Relaxed structures: amorphous SiO2/HfO2 with an oxide layer of 50% Ba and 50% Cs

Each slab has the added oxide between SiO2 below and HfO2 above. Learned potentials melted, quenched and relaxed it. DFT then relaxed only its middle, for up to 12 steps.

A slab (Ba4Cs4Hf24O102Si24), relaxed in r2SCAN:
158
Lattice="10.5 0 0 0 10.5 0 0 0 30" pbc="T T F"
O 1.678 7.81 5.093
O 2.26 10.498 5.326
O 1.025 2.388 5.536
O 1.518 5.007 5.591
O 9.948 6.637 5.558
O 4.038 8.484 5.745
O 7.526 5.428 5.864
Si 1.042 6.544 5.875
Si 2.509 8.99 5.851
Si 2.102 1.363 6.201
O 3.497 2.172 6.191
O 5.216 6.1 6.226
O 5.747 3.474 6.266
Si 0.705 3.779 6.311
O 9.637 4.157 6.284
O 5.687 0.768 6.351
Si 9.001 5.64 6.413
Si 6.244 4.941 6.712
Si 4.978 2.168 6.805
Si 4.938 7.596 6.754
O 6.199 8.6 7.026
O 2.074 9.091 7.404
O 1.365 6.654 7.474
Si 6.011 10.142 7.492
O 1.629 1.094 7.75
O 0.963 3.523 7.913
O 8.922 6.267 7.904
O 4.189 7.248 8.122
O 7.383 0.137 8.16
O 9.574 1.588 8.209
O 6.573 4.87 8.319
O 4.911 2.234 8.448
Si 1.471 7.997 8.399
O 4.709 10.22 8.518
Si 0.591 2.062 8.553
O 10.448 8.305 8.826
Si 8.236 1.189 9.028
Si 6.055 3.395 9.063
Si 9.166 7.335 9.075
O 7.429 2.585 9.157
O 7.723 8.079 9.399
Si 3.827 7.309 9.695
O 2.253 7.687 9.755
O 1.181 2.088 10.082
Si 4.372 10.09 10.106
O 2.839 0.048 10.445
O 8.496 0.644 10.518
O 5.466 3.838 10.469
O 3.979 5.951 10.522
O 4.585 8.508 10.464
O 9.155 6.621 10.579
Si 7.636 7.276 10.838
O 6.551 6.109 10.961
O 5.339 0.348 11.136
Si 2.292 1.443 11.121
Si 5.234 5.218 11.302
O 3.664 2.239 11.562
Si 8.144 1.211 12.008
O 6.784 2.121 12.054
O 7.457 8.216 12.086
Si 5.156 1.624 12.193
O 1.407 1.217 12.476
O 9.379 2.158 12.46
O 4.902 5.002 12.816
O 8.149 0.004 13.079
Si 0.267 2.035 13.333
Ba 2.366 5.366 13.342
Cs 8.038 4.907 13.505
Si 7.856 8.922 13.498
O 4.97 1.399 13.733
O 0.628 3.564 13.713
Cs 3.913 9.132 13.89
O 9.205 8.173 14.023
O 6.678 8.936 14.537
O 0.046 1.433 14.819
O 2.841 6.425 15.453
Ba 6.972 0.818 15.611
O 10.346 5.569 15.61
Hf 0.011 3.36 15.863
Hf 9.39 7.493 15.901
Cs 4.587 3.662 16.118
O 8.454 3.56 16.182
O 4.583 10.453 16.371
O 1.752 3.978 16.513
O 7.874 6.43 16.508
Hf 1.569 6.003 16.848
O 0.641 7.862 16.766
O 8.592 9.188 16.797
Ba 1.12 10.399 16.859
Cs 5.216 7.424 17.07
O 10.418 2.157 17.508
Hf 8.247 4.862 17.667
Si 4.647 0.237 17.929
O 7.765 1.167 18.363
O 5.028 1.755 18.359
O 10.045 5.453 18.442
O 6.45 5.171 18.491
O 2.788 5.981 18.485
Hf 8.064 9.634 18.602
O 3.166 10.44 18.596
O 5.935 9.911 18.677
O 10.05 10.364 18.973
Hf 9.546 1.887 19.273
O 8.403 3.618 19.477
O 8.748 8.373 19.946
Hf 6.333 1.299 20.021
O 0.382 3.047 20.228
O 4.137 8.211 20.165
Ba 3.016 2.998 20.35
Hf 2.962 6.656 20.288
O 1.536 8.277 20.332
Hf 6.483 4.849 20.445
Hf 10.023 4.824 20.397
O 5.741 3.066 20.48
Hf 3.083 9.789 20.524
Hf 10.363 9.263 20.651
O 8.215 0.779 20.832
O 4.658 5.64 20.939
O 1.29 0.346 20.996
O 4.622 0.603 20.967
O 1.268 5.687 21.006
O 8.257 5.68 21.04
O 2.999 9.701 22.643
O 6.496 9.703 22.643
O 9.999 9.706 22.641
O 2.997 4.45 22.654
O 6.499 4.451 22.655
O 9.999 4.452 22.657
O 2.998 1.727 22.837
O 6.498 1.727 22.841
O 9.998 1.732 22.839
O 2.999 6.974 22.849
O 6.499 6.975 22.847
O 9.999 6.978 22.837
Hf 1.247 0.612 23.125
Hf 4.747 0.611 23.123
Hf 8.248 0.614 23.124
Hf 1.248 5.86 23.138
Hf 4.748 5.861 23.139
Hf 8.249 5.86 23.139
Hf 2.998 3.193 24.233
Hf 6.498 3.193 24.235
Hf 9.999 3.193 24.237
Hf 2.999 8.449 24.23
Hf 6.5 8.45 24.23
Hf 9.999 8.448 24.224
O 1.249 4.486 24.61
O 4.747 4.486 24.608
O 8.247 4.486 24.611
O 1.247 9.739 24.596
O 4.746 9.74 24.597
O 8.245 9.739 24.593
O 1.248 2.044 24.656
O 4.747 2.044 24.654
O 8.248 2.044 24.657
O 1.244 7.299 24.659
O 4.749 7.299 24.662
O 8.252 7.3 24.659

A slab (Ba4Cs4Hf24O102Si24), relaxed in r2SCAN:
158
Lattice="10.5 0 0 0 10.5 0 0 0 30" pbc="T T F"
O 0.426 2.668 5.091
O 3.056 2.138 5.214
O 5.72 2.302 5.157
O 8.345 2.953 5.244
O 6.562 4.777 5.722
Si 6.883 3.196 5.852
Si 4.426 1.811 6.005
Si 1.737 2.535 6.047
Si 9.728 3.36 5.952
O 4.343 6.039 6.046
O 10.031 4.957 6.077
O 3.531 8.483 6.125
O 1.696 6.511 6.225
O 4.562 0.267 6.381
Si 3.181 6.99 6.627
O 1.871 3.975 6.816
Si 5.746 5.693 6.771
Si 0.891 5.282 6.917
O 1.403 1.349 7.123
Si 4.098 9.515 7.248
O 6.633 6.939 7.259
O 4.299 2.592 7.428
O 6.863 2.815 7.447
O 9.836 2.84 7.506
O 9.449 0.381 7.981
Si 0.095 1.511 8.079
O 5.412 4.876 8.132
O 5.341 8.984 8.137
Si 5.512 3.273 8.247
O 3.284 7.019 8.261
O 10.267 8.302 8.344
O 7.892 8.933 8.309
O 2.936 9.624 8.399
O 0.522 5.616 8.456
Si 6.588 8.017 8.463
Si 9.268 9.524 8.805
Si 0.233 7.043 9.252
Si 2.904 8.198 9.304
O 0.609 1.696 9.563
O 5.522 2.705 9.713
O 6.583 7.251 9.902
O 1.524 7.707 9.964
O 9.669 6.755 10.427
O 9.312 9.907 10.379
Ba 2.997 1.204 10.522
O 3.847 8.339 10.576
Cs 9.124 3.336 10.828
O 6.212 4.787 10.934
O 5.325 0.307 11.089
Si 5.428 3.38 11.223
Si 6.48 6.331 11.244
O 3.917 3.366 11.63
Si 9.314 7.027 12.006
Si 9.099 10.07 11.985
O 7.867 6.296 12.121
Si 3.928 7.757 12.094
O 6.438 2.503 12.162
O 5.277 6.858 12.174
Si 6.153 0.861 12.294
O 7.732 0.305 12.411
O 2.643 6.866 12.533
O 9.041 8.534 12.495
O 10.396 0.327 12.669
O 0.03 6.426 12.888
O 4.122 8.957 13.093
O 2.512 0.464 13.461
O 1.124 8.745 13.512
Si 1.381 7.152 13.585
O 5.292 0.674 13.7
Cs 2.113 3.569 13.799
Si 1.016 10.319 13.799
Si 3.972 10.261 14.065
O 1.669 6.622 15.027
O 0.528 0.114 15.297
Cs 4.698 6.676 15.281
O 3.841 9.786 15.544
O 0.181 2.712 15.917
O 3.386 4.135 16.189
Si 0.333 1.265 16.561
Cs 7.972 3.546 16.604
Ba 1.053 4.951 16.953
Ba 8.084 8.832 17.028
O 9.443 0.758 17.318
O 1.621 1.067 17.518
O 5.708 5.45 17.456
Ba 2.407 8.958 17.454
O 9.541 6.918 17.583
O 5.753 2.196 17.741
Hf 4.518 3.824 17.675
O 4.388 7.933 18.83
O 3.432 2.649 19.053
O 7.324 7.61 19.125
O 7.337 10.259 19.104
O 3.933 5.094 19.224
O 3.864 0.049 19.322
O 7.433 5.038 19.317
O 0.189 5.081 19.261
Hf 5.573 6.39 19.348
O 0.434 10.065 19.281
Hf 9.201 0.849 19.423
Hf 5.709 1.166 19.449
Hf 9.045 6.279 19.373
Hf 2.053 1.226 19.63
O 0.111 2.247 19.71
O 7.784 2.216 19.834
O 2.169 7.97 20.384
O 9.338 7.781 20.702
Hf 3.953 8.934 20.657
O 5.459 2.631 20.781
Hf 3.728 3.856 20.817
Hf 7.318 8.927 20.768
Hf 7.219 3.833 20.872
Hf 0.511 3.946 20.861
Hf 0.551 8.914 20.89
O 5.63 7.785 21.047
O 2.12 2.589 21.14
O 5.595 5.123 21.24
O 5.731 10.326 21.196
O 9.071 10.354 21.226
O 9.101 4.81 21.306
O 2.111 5.1 21.341
O 2.11 10.389 21.292
O 0.372 3.916 22.946
O 3.874 3.916 22.943
O 7.382 3.914 22.946
O 0.371 9.167 22.935
O 3.873 9.168 22.936
O 7.377 9.163 22.938
O 0.371 1.194 23.13
O 3.876 1.194 23.132
O 7.375 1.191 23.127
O 0.37 6.441 23.138
O 3.871 6.441 23.139
O 7.374 6.44 23.138
Hf 2.121 0.08 23.416
Hf 5.624 0.077 23.419
Hf 9.123 0.074 23.416
Hf 2.119 5.327 23.428
Hf 5.622 5.329 23.43
Hf 9.122 5.323 23.433
Hf 0.371 2.659 24.525
Hf 3.874 2.663 24.525
Hf 7.375 2.656 24.525
Hf 0.37 7.915 24.522
Hf 3.87 7.916 24.522
Hf 7.373 7.913 24.524
O 2.122 1.513 24.944
O 5.627 1.512 24.948
O 9.121 1.508 24.946
O 2.124 3.954 24.9
O 5.622 3.955 24.899
O 9.123 3.951 24.908
O 2.119 9.207 24.888
O 5.618 9.209 24.894
O 9.122 9.206 24.894
O 2.119 6.766 24.952
O 5.622 6.768 24.952
O 9.12 6.764 24.955

A slab (Ba4Cs4Hf24O102Si24), relaxed in r2SCAN:
158
Lattice="10.5 0 0 0 10.5 0 0 0 30" pbc="T T F"
O 8.34 2.939 5.127
O 9.342 5.638 5.366
O 2.795 9.296 5.557
O 4.373 0.968 5.715
O 0.444 3.66 5.725
O 0.24 7.899 5.69
Si 9.357 4.074 5.813
O 2.63 5.498 5.831
O 7.881 7.636 6.087
O 5.598 9.187 6.137
Si 9.432 7.019 6.234
O 2.979 3.093 6.331
O 5.832 3.13 6.255
Si 4.148 9.952 6.262
O 5.072 6.774 6.424
Si 1.552 8.604 6.43
Si 7.42 2.819 6.535
Si 1.805 4.212 6.457
Si 4.413 2.364 6.563
Si 6.339 7.835 6.701
Si 3.541 6.37 6.879
O 8.438 3.956 7.211
O 2.469 7.542 7.294
O 0.802 9.751 7.293
O 7.462 1.465 7.468
O 9.897 6.681 7.774
O 1.189 4.68 7.913
O 3.784 10.035 7.855
O 4.423 2.023 8.151
O 3.766 5.393 8.154
O 6.7 7.83 8.279
Si 0.62 0.262 8.532
O 9.77 1.144 8.519
O 1.883 1.278 8.533
Si 3.447 0.871 8.716
Si 0.252 5.694 8.774
Si 8.202 1.289 8.923
O 5.812 4.213 9.408
O 9.499 5.044 9.61
Si 4.556 5.245 9.557
O 7.287 0.237 9.697
O 8.099 2.696 9.69
Si 6.306 7.732 9.844
O 1.088 6.499 9.89
O 5.089 6.695 9.953
O 0.601 10.076 10.044
O 4.153 0.593 10.208
Si 6.796 3.358 10.392
O 7.655 7.026 10.481
O 5.73 9.08 10.508
Si 5.939 0.311 10.696
O 3.499 4.749 10.669
Si 8.531 5.692 10.771
O 5.966 2.118 11.018
O 7.542 4.511 11.319
Si 0.733 6.603 11.479
Ba 2.299 2.381 11.61
Si 0.248 9.691 11.62
O 9.694 6.134 11.847
O 0.782 8.168 11.87
O 9.183 9.889 11.983
O 6.458 0.093 12.272
Si 3.372 5.246 12.303
O 1.707 5.634 12.318
O 1.197 0.076 12.606
O 4.223 6.501 12.627
O 3.61 3.856 13.03
Si 7.916 10.204 13.094
Ba 4.914 8.544 13.487
Cs 9.623 3.62 13.61
O 7.52 8.892 13.914
O 8.275 0.983 13.971
Ba 5.401 2.177 14.017
O 1.795 2.074 14.097
Si 1.772 0.481 14.176
O 3.253 10.324 14.432
O 6.829 3.987 14.546
Cs 10.023 7.502 14.661
O 0.911 10.299 15.381
O 2.582 5.158 15.938
O 3.008 7.872 16.047
O 8.841 5.188 16.069
O 0.158 3.22 16.326
Ba 9.178 1.076 16.407
Hf 7.143 4.119 16.397
O 6.253 2.151 16.599
Hf 2.67 9.845 16.634
Hf 2.119 3.336 16.692
Cs 6.757 8.075 16.721
Si 2.485 6.525 16.808
O 2.986 1.382 16.879
O 5.905 5.4 17.173
O 0.861 6.725 17.196
Hf 10.025 4.832 17.637
O 4.434 9.921 17.792
O 3.866 3.407 17.908
Hf 4.929 1.671 18.037
O 1.467 9.367 18.074
O 8.532 3.513 18.155
O 3.392 6.371 18.205
O 1.314 4.157 18.312
O 9.164 9.728 18.259
O 8.998 6.667 18.399
Hf 10.482 8.128 18.633
Hf 4.928 4.805 18.837
O 6.571 0.411 18.991
O 5.968 3.039 19.232
Hf 4.986 9.744 19.715
Cs 1.381 1.636 19.947
O 6.589 5.311 19.934
O 0.932 7.12 19.944
O 6.713 8.465 19.909
Hf 8.137 10.133 19.925
Hf 7.791 3.364 20.047
O 4.231 1.001 20.095
Hf 2.741 6.712 20.147
Hf 7.923 6.729 20.125
O 8.805 1.519 20.445
O 9.048 4.914 20.545
O 3.825 5.066 20.532
O 3.847 8.309 20.527
O 9.261 8.426 20.511
O 2.614 3.169 22.207
O 7.865 3.168 22.197
O 2.615 6.668 22.208
O 7.866 6.668 22.197
O 2.614 10.17 22.208
O 7.864 10.169 22.198
O 5.139 3.164 22.402
O 10.392 3.165 22.398
O 5.14 6.663 22.401
O 10.393 6.666 22.396
O 5.139 10.164 22.402
O 10.391 10.164 22.399
Hf 4.026 1.415 22.694
Hf 9.279 1.414 22.682
Hf 4.026 4.914 22.694
Hf 9.278 4.915 22.682
Hf 4.028 8.414 22.693
Hf 9.279 8.414 22.682
Hf 1.361 3.164 23.79
Hf 6.616 3.163 23.784
Hf 1.361 6.664 23.79
Hf 6.615 6.663 23.783
Hf 1.362 10.163 23.79
Hf 6.615 10.163 23.784
O 0.215 1.414 24.21
O 2.656 1.417 24.167
O 5.469 1.413 24.215
O 7.909 1.417 24.154
O 0.214 4.915 24.212
O 2.656 4.914 24.166
O 5.468 4.914 24.215
O 7.908 4.916 24.153
O 0.214 8.413 24.212
O 2.656 8.416 24.164
O 5.468 8.413 24.215
O 7.908 8.415 24.152

A slab (Ba4Cs4Hf24O102Si24), relaxed in r2SCAN:
158
Lattice="10.5 0 0 0 10.5 0 0 0 30" pbc="T T F"
O 6.88 1.986 5.291
O 9.453 3.037 5.28
O 0.9 5.006 5.384
O 8.8 5.603 5.505
O 7.811 8.13 5.526
O 8.746 0.333 5.664
O 3.539 5.602 5.682
O 6.226 5.941 5.784
O 4.389 0.881 5.943
Si 8.409 1.913 5.867
Si 9.922 4.499 5.9
O 1.839 7.519 5.895
O 4.967 3.49 5.99
Si 2.026 5.938 6.148
Si 7.684 6.596 6.127
Si 5.539 1.998 6.214
O 10.185 8.838 6.213
O 2.057 10.131 6.195
Si 4.941 5.082 6.3
Si 8.664 9.329 6.274
Si 1.22 8.806 6.637
Si 3.386 0.126 6.985
O 8.416 2.32 7.438
O 10.035 4.465 7.529
O 1.813 5.718 7.749
O 7.998 6.759 7.742
O 3.985 9.291 7.67
O 5.978 1.661 7.759
O 8.048 9.364 7.794
O 4.933 5.23 7.904
O 3.024 1.074 8.228
O 1.68 3.224 8.326
O 1.264 8.725 8.259
Si 0.859 4.606 8.443
O 5.887 7.891 8.453
Si 7.259 2.281 8.553
Si 7.469 8.053 8.594
Si 4.512 8.521 8.972
Si 2.72 2.325 9.167
O 6.689 3.67 9.209
Si 5.173 4.335 9.223
O 4.12 3.119 9.422
O 3.579 7.304 9.485
O 7.798 1.29 9.701
O 10.037 9.973 9.717
Si 0.79 8.914 9.774
O 0.377 4.904 9.953
O 4.839 9.578 10.104
O 7.888 8.074 10.173
O 0.363 7.434 10.267
Si 9.088 0.579 10.425
O 5.002 5.304 10.499
O 2.171 1.889 10.626
O 9.994 1.832 10.846
Si 3.867 6.444 10.817
O 1.895 9.393 10.851
Si 0.875 6.073 10.973
O 2.446 5.772 11.172
O 8.305 10.293 11.626
Si 0.91 1.957 11.723
Cs 8.398 4.321 11.731
Si 7.92 8.696 11.685
Ba 4.949 0.582 11.825
O 4.309 7.294 12.089
O 0.192 6.065 12.429
O 6.481 8.706 12.437
O 0.895 0.532 12.543
Si 1.826 9.684 12.49
O 0.844 3.197 12.647
O 8.964 7.972 12.649
O 6.459 6.098 13.006
Si 5.587 7.454 13.092
O 0.992 8.473 13.202
O 3.225 9.959 13.172
Si 10.301 7.362 13.389
Cs 9.252 1.463 14.463
O 7.899 3.977 14.639
Cs 2.179 4.762 14.555
O 5.188 7.75 14.592
Hf 6.33 5.031 14.749
O 4.908 3.761 14.881
O 10.079 6.917 14.875
Cs 7.901 8.702 16.003
Ba 3.786 8.741 16.408
O 0.173 2.62 16.464
O 6.806 5.907 16.462
Ba 9.339 4.927 16.631
Ba 4.603 2.468 16.999
O 4.219 6.297 17.257
O 5.702 10.302 17.346
O 2.303 4.086 17.83
O 2.628 1.12 17.973
Hf 0.966 2.614 18.157
Hf 6.118 5.909 18.328
O 1.622 7.259 18.383
O 7.497 4.487 18.637
O 7.164 7.638 18.622
Hf 2.984 5.736 18.652
O 10.135 3.84 18.985
O 8.068 0.636 19.107
O 4.714 4.356 19.112
Hf 6.191 10.487 19.2
O 4.894 1.51 19.511
O 0.701 1.004 19.595
O 4.645 6.768 19.679
Hf 2.815 0.635 19.847
O 4.306 9.581 19.8
Hf 0.697 7.595 20.114
O 9.66 6.297 20.164
O 9.697 8.986 20.24
Hf 8.618 4.206 20.272
Hf 8.069 7.676 20.345
Hf 9.471 0.679 20.498
Hf 4.842 3.182 20.638
O 2.864 2.407 20.821
O 2.259 6.349 20.763
O 2.046 9.206 20.809
O 6.765 2.807 20.885
O 7.164 5.931 20.899
Hf 3.947 8.002 20.887
O 6.932 9.311 20.873
O 9.262 2.491 21.062
O 0.304 0.707 22.482
O 5.555 0.71 22.486
O 0.303 4.202 22.478
O 5.553 4.207 22.486
O 0.301 7.706 22.478
O 5.553 7.707 22.485
O 2.834 0.706 22.677
O 8.084 0.712 22.68
O 2.834 4.208 22.673
O 8.082 4.209 22.68
O 2.833 7.707 22.678
O 8.083 7.71 22.685
Hf 1.719 2.456 22.959
Hf 6.968 2.46 22.969
Hf 1.721 5.955 22.96
Hf 6.971 5.959 22.97
Hf 1.721 9.457 22.961
Hf 6.971 9.461 22.968
Hf 4.306 0.706 24.069
Hf 9.558 0.709 24.069
Hf 4.304 4.207 24.069
Hf 9.559 4.207 24.067
Hf 4.307 7.706 24.07
Hf 9.561 7.707 24.069
O 0.356 2.458 24.438
O 5.604 2.457 24.445
O 0.356 5.955 24.435
O 5.605 5.958 24.444
O 0.357 9.452 24.437
O 5.605 9.456 24.441
O 3.161 2.459 24.485
O 8.413 2.46 24.494
O 3.162 5.957 24.49
O 8.415 5.958 24.496
O 3.162 9.458 24.491
O 8.415 9.463 24.495

A slab (Ba4Cs4Hf24O102Si24), relaxed in r2SCAN:
158
Lattice="10.5 0 0 0 10.5 0 0 0 31" pbc="T T F"
O 8.882 0.385 5.445
O 0.942 1.291 5.539
O 3.593 0.827 5.672
O 0.524 9.231 5.668
O 6.196 0.616 5.758
O 0.556 6.672 5.899
Si 10.387 0.167 6.025
O 7.774 2.646 6.238
O 2.601 3.229 6.181
Si 7.65 1.052 6.291
Si 2.325 1.642 6.281
O 9.667 4.363 6.396
O 2.803 8.039 6.404
Si 1.197 8.036 6.52
O 5.389 7.23 6.587
Si 4.857 0.524 6.656
O 7.023 5.058 6.661
Si 8.195 3.984 7.017
O 4.294 5.002 6.992
Si 0.125 5.529 6.966
Si 5.708 5.776 7.249
Si 4.173 8.086 7.265
Si 2.924 4.26 7.396
O 4.696 9.592 7.357
O 10.269 0.291 7.636
O 1.544 5.079 7.626
O 7.701 0.554 7.843
O 2.305 1.253 7.884
O 4.858 1.587 7.914
O 9.619 6.216 8.06
O 0.794 8.129 8.118
O 8.791 8.791 8.54
Si 8.999 10.402 8.545
O 8.339 3.732 8.614
Si 3.509 1.893 8.791
O 3.242 3.494 8.801
O 5.988 5.991 8.836
O 3.883 7.493 8.759
Si 9.894 7.629 8.796
Si 5.112 7.005 9.725
O 9.407 0.497 9.982
Si 8.765 3.875 10.198
O 5.846 8.364 10.153
O 3.484 1.432 10.333
O 9.909 7.319 10.391
O 10.287 3.838 10.583
O 8.097 5.305 10.781
O 7.986 2.554 10.936
O 4.602 6.206 11.014
O 7.204 10.433 11.048
Si 8.432 1.004 11.179
Si 6.663 8.959 11.417
Si 8.854 6.598 11.488
O 3.844 3.752 11.662
Cs 1.885 8.6 11.69
Si 3.694 2.136 11.784
O 7.745 7.816 11.809
Si 4.167 5.247 12.214
O 4.996 1.445 12.43
O 9.136 0.764 12.592
O 5.594 9.231 12.623
O 2.426 1.877 12.769
O 9.574 6.186 12.83
Ba 0.798 4.21 12.864
O 2.903 5.991 12.963
Si 5.091 0.088 13.387
O 5.075 5.204 13.573
Cs 7.607 3.566 13.839
O 3.53 10.304 13.8
O 0.841 0.075 13.893
Si 2.269 0.847 14.104
Si 9.873 0.909 14.072
O 10.2 2.448 14.309
O 6.151 0.56 14.468
Si 3.731 5.909 14.516
Cs 7.344 7.336 14.985
O 8.971 0.19 15.189
O 4.159 7.246 15.189
O 2.998 4.73 15.275
O 2.407 1.537 15.507
Ba 4.599 2.798 15.898
Hf 7.109 0.425 16.28
O 5.128 0.435 16.949
O 7.587 2.214 16.89
O 7.375 9.217 17.162
Cs 0.834 4.767 17.255
Ba 0.808 0.576 17.571
Ba 4.39 7.827 17.837
O 5.903 5.607 17.864
O 5.554 2.716 18.334
O 8.947 0.783 18.829
O 8.767 4.27 18.82
O 3.019 9.967 18.813
Hf 4.521 0.931 18.854
O 3.141 2.566 18.916
O 3.159 5.755 18.94
O 8.891 7.603 18.883
Hf 7.553 2.514 18.963
Hf 4.72 4.381 19.105
Hf 7.427 6.008 19.22
Hf 7.585 9.307 19.169
O 6.442 0.533 19.393
O 6.404 7.781 19.529
O 0.43 9.54 19.837
O 0.419 2.496 19.853
O 0.429 5.976 19.95
O 6.486 4.369 20.058
Hf 9.965 4.24 20.626
Hf 10.021 7.733 20.62
Hf 9.96 0.765 20.671
O 3.99 0.811 20.841
Hf 2.427 6.053 20.827
O 3.832 7.827 20.773
Hf 2.465 9.507 20.784
Hf 2.386 2.526 20.878
O 8.478 2.458 20.907
O 3.92 4.245 20.933
O 8.513 6.005 21.006
O 8.568 9.503 20.976
O 1.439 0.766 21.37
O 1.42 4.245 21.383
O 1.422 7.797 21.356
O 5.925 9.527 22.144
O 5.909 2.51 22.2
O 5.893 6.047 22.19
O 9.346 0.779 22.632
O 9.366 4.212 22.599
Hf 4.883 7.79 22.634
O 9.376 7.76 22.612
Hf 4.948 0.764 22.728
O 3.417 2.502 22.738
Hf 4.976 4.277 22.742
O 3.411 6.038 22.718
O 3.418 9.55 22.716
Hf 7.848 2.521 23.001
Hf 7.848 6.025 23
Hf 7.848 9.522 23.003
O 6.958 0.772 23.626
O 6.96 4.273 23.618
O 6.958 7.772 23.627
O 0.933 2.513 23.657
O 0.933 6.018 23.66
O 0.932 9.516 23.668
Hf 10.37 0.77 24.373
Hf 10.372 4.271 24.36
Hf 10.37 7.771 24.369
O 4.011 0.768 24.546
O 4.013 4.272 24.545
Hf 2.684 2.518 24.593
Hf 2.685 6.019 24.595
O 4.015 7.771 24.557
Hf 2.685 9.516 24.599
O 9.156 2.52 24.72
O 9.154 6.015 24.715
O 9.154 9.516 24.726
O 1.645 0.771 25.442
O 1.645 4.266 25.433
O 1.644 7.765 25.44

A slab (Ba4Cs4Hf24O102Si24), relaxed in r2SCAN:
158
Lattice="10.5 0 0 0 10.5 0 0 0 30" pbc="T T F"
O 8.595 2.858 5.27
O 0.786 3.398 5.446
O 10.207 0.818 5.534
O 5.875 2.416 5.591
O 2.65 5.409 5.609
O 3.262 2.797 5.745
O 3.583 8.041 5.818
O 1.741 9.798 5.81
Si 10.053 2.413 5.872
O 4.184 0.282 6.03
Si 2.167 3.931 6.149
Si 7.246 3.088 6.171
O 9.866 8.601 6.228
Si 4.482 1.883 6.275
Si 0.245 10.005 6.344
O 5.073 6.066 6.382
Si 3.532 6.531 6.422
O 7.477 7.368 6.42
Si 3.209 9.513 6.406
O 7.181 4.684 6.454
Si 6.567 6.095 6.957
Si 8.673 8.107 7.252
O 10.048 2.59 7.482
O 7.49 2.323 7.58
O 2.063 4.099 7.784
O 4.572 2.184 7.865
O 2.935 6.519 7.943
O 0.291 10.341 7.935
O 3.147 9.309 8.008
O 8.343 9.506 8.047
Si 8.811 2.454 8.502
O 8.938 7.068 8.521
O 6.499 6.269 8.578
Si 2.335 5.307 8.855
Si 9.527 10.202 8.944
O 9.059 1.155 9.45
Si 4.828 1.625 9.384
O 8.271 3.591 9.531
Si 2.955 9.893 9.494
O 4.486 0.035 9.696
O 0.993 5.612 9.677
Si 7.865 6.544 9.652
O 3.573 5.045 9.815
O 2.039 0.706 9.869
O 6.321 1.894 9.952
O 9.956 9.247 10.125
O 3.842 2.431 10.376
O 2.196 8.81 10.437
Si 7.036 3.236 10.563
O 9.02 5.744 10.584
O 5.85 4.316 10.719
O 7.134 7.362 10.857
Si 0.085 5.912 10.996
Si 2.571 1.682 11.056
Si 4.442 5.028 11.151
Si 0.675 8.943 11.178
O 1.444 2.808 11.327
O 0.378 7.386 11.57
O 4.896 6.433 11.786
Cs 7 10.247 11.865
O 7.725 3.027 11.993
O 3.387 4.465 12.273
O 0.678 4.996 12.251
Si 6.405 6.871 12.313
O 0.533 9.926 12.383
O 3.023 1.08 12.489
Si 1.875 3.919 12.458
O 7.222 5.566 12.837
Si 7.463 4.021 13.351
O 6.267 8.009 13.393
Ba 9.931 1.626 13.513
O 1.99 3.086 13.861
O 6.127 3.493 14.035
Si 2.784 1.551 14.091
Cs 2.071 7.97 14.059
O 8.812 3.908 14.179
O 7.64 1.025 14.41
O 1.67 0.703 14.835
O 4.221 1.578 14.827
Hf 6.246 1.887 15.403
Cs 3.982 4.803 15.751
Ba 5.24 8.685 15.891
Cs 8.893 9.201 15.892
O 0.613 6.643 16.099
Ba 8.905 5.278 16.317
O 6.723 3.309 16.741
O 6.372 0.305 16.765
O 7.001 7.124 16.885
O 2.881 8.226 16.923
Ba 1.675 0.221 17.462
Hf 1.515 7.058 17.752
O 10.391 2.212 18.32
O 2.588 2.363 18.334
O 2.5 5.24 18.276
O 0.264 8.608 18.305
O 5.115 1.885 18.509
O 5.152 5.388 18.453
O 10.453 5.361 18.47
O 5.571 8.867 18.621
Hf 6.288 3.602 18.684
Hf 6.476 0.334 18.782
Hf 6.534 6.933 18.763
Hf 1.256 3.722 18.918
O 7.686 5.066 19.017
O 8.411 10.306 19.145
O 7.515 2.16 19.431
O 2.974 0.023 19.72
O 2.845 7.33 19.737
O 8.227 7.439 19.728
Hf 9.389 1.71 19.921
Hf 9.7 8.879 19.944
Hf 3.733 1.939 19.982
Hf 3.763 5.474 19.982
Hf 9.331 5.617 20.065
Hf 4.05 8.891 20.059
O 2.567 3.748 20.449
O 0.068 0.154 20.529
O 5.399 0.171 20.532
O 5.154 3.669 20.453
O 10.259 3.651 20.484
O 5.283 7.056 20.521
O 0.1 7.118 20.582
O 4.076 1.897 22.16
O 9.326 1.902 22.154
O 4.072 5.4 22.157
O 9.321 5.402 22.155
O 4.075 8.9 22.16
O 9.324 8.894 22.157
O 6.603 1.897 22.346
O 6.599 5.396 22.348
O 6.601 8.897 22.348
O 1.352 1.895 22.356
O 1.35 5.397 22.36
O 1.351 8.89 22.358
Hf 0.239 0.144 22.64
Hf 5.485 0.147 22.642
Hf 0.237 3.646 22.641
Hf 5.486 3.646 22.638
Hf 0.235 7.143 22.647
Hf 5.485 7.146 22.637
Hf 2.823 1.894 23.745
Hf 8.073 1.897 23.737
Hf 2.824 5.394 23.746
Hf 8.07 5.396 23.738
Hf 2.823 8.893 23.747
Hf 8.07 8.895 23.739
O 4.116 0.148 24.117
O 9.364 0.149 24.107
O 4.116 3.645 24.111
O 9.364 3.648 24.11
O 4.119 7.146 24.114
O 9.364 7.145 24.119
O 1.674 0.142 24.17
O 6.924 0.147 24.165
O 1.674 3.645 24.172
O 6.922 3.646 24.164
O 1.676 7.144 24.178
O 6.923 7.147 24.163
